Relaxed crystal structures

Y3Ni19B10 (C2/m), relaxed in r2SCAN:
{"group": "C2/m", "cell": {"a": 13.057, "b": 8.67, "c": 5.731, "beta": 91.44}, "sites": [["Y", "2a", 0, 0, 0], ["Y", "4i", 0.3745, 0, 0.6123], ["Ni", "2c", 0, 0, 0.5], ["Ni", "4i", 0.1625, 0, 0.7012], ["Ni", "4i", 0.1839, 0, 0.2701], ["Ni", "4i", 0.3781, 0, 0.1246], ["Ni", "8j", 0.0299, 0.258, 0.6988], ["Ni", "8j", 0.1281, 0.25, 0.0741], ["Ni", "8j", 0.2183, 0.2634, 0.6986], ["B", "4g", 0, 0.382, 0], ["B", "8j", 0.1181, 0.1817, 0.43], ["B", "8j", 0.2455, 0.1038, 0.9738]]}

NeY3Ni19B10 (C2/m), no spin, relaxed in r2SCAN:
{"group": "C2/m", "cell": {"a": 13.538, "b": 8.673, "c": 5.699, "beta": 92.6}, "sites": [["Y", "2a", 0, 0, 0], ["Y", "4i", 0.3427, 0, 0.616], ["Ni", "2c", 0, 0, 0.5], ["Ni", "4i", 0.1542, 0, 0.7176], ["Ni", "4i", 0.1828, 0, 0.2778], ["Ni", "4i", 0.3749, 0, 0.1122], ["Ni", "8j", 0.0294, 0.2465, 0.7105], ["Ni", "8j", 0.1286, 0.251, 0.0857], ["Ni", "8j", 0.2133, 0.263, 0.7036], ["B", "4g", 0, 0.3869, 0], ["B", "8j", 0.1132, 0.1811, 0.434], ["B", "8j", 0.2432, 0.1065, 0.9856], ["Ne", "2d", 0, 0.5, 0.5]]}

Y3Ni19B10O (Cm), no spin, relaxed in r2SCAN:
{"group": "Cm", "cell": {"a": 13.14, "b": 8.699, "c": 5.799, "beta": 91.62}, "sites": [["Y", "2a", 0, 0, 0], ["Y", "2a", 0.3665, 0, 0.6266], ["Y", "2a", 0.6317, 0, 0.393], ["Ni", "2a", -0.0062, 0, 0.493], ["Ni", "2a", 0.1565, 0, 0.6918], ["Ni", "2a", 0.8367, 0, 0.2818], ["Ni", "2a", 0.1823, 0, 0.2655], ["Ni", "2a", 0.8128, 0, 0.7247], ["Ni", "2a", 0.3709, 0, 0.1133], ["Ni", "2a", 0.6142, 0, 0.8802], ["Ni", "4b", 0.027, 0.2458, 0.694], ["Ni", "4b", 0.9689, 0.259, 0.2999], ["Ni", "4b", 0.1261, 0.2506, 0.071], ["Ni", "4b", 0.868, 0.2452, 0.9233], ["Ni", "4b", 0.2146, 0.2624, 0.6977], ["Ni", "4b", 0.7782, 0.2613, 0.2997], ["B", "4b", -0.0029, 0.364, -0.0242], ["B", "4b", 0.117, 0.1804, 0.4233], ["B", "4b", 0.8771, 0.1791, 0.5631], ["B", "4b", 0.241, 0.1026, 0.9688], ["B", "4b", 0.7498, 0.1036, 0.0188], ["O", "2a", 0.4714, 0, 0.3643]]}

Y3Ni19B10 (C2/m), relaxed in revTPSS:
{"group": "C2/m", "cell": {"a": 13.019, "b": 8.626, "c": 5.713, "beta": 91.43}, "sites": [["Y", "2a", 0, 0, 0], ["Y", "4i", 0.3748, 0, 0.6145], ["Ni", "2c", 0, 0, 0.5], ["Ni", "4i", 0.1622, 0, 0.7011], ["Ni", "4i", 0.1838, 0, 0.2696], ["Ni", "4i", 0.3774, 0, 0.1273], ["Ni", "8j", 0.0303, 0.2578, 0.6992], ["Ni", "8j", 0.1276, 0.2492, 0.0725], ["Ni", "8j", 0.2188, 0.2638, 0.698], ["B", "4g", 0, 0.3843, 0], ["B", "8j", 0.1179, 0.1821, 0.4293], ["B", "8j", 0.246, 0.1046, 0.9735]]}
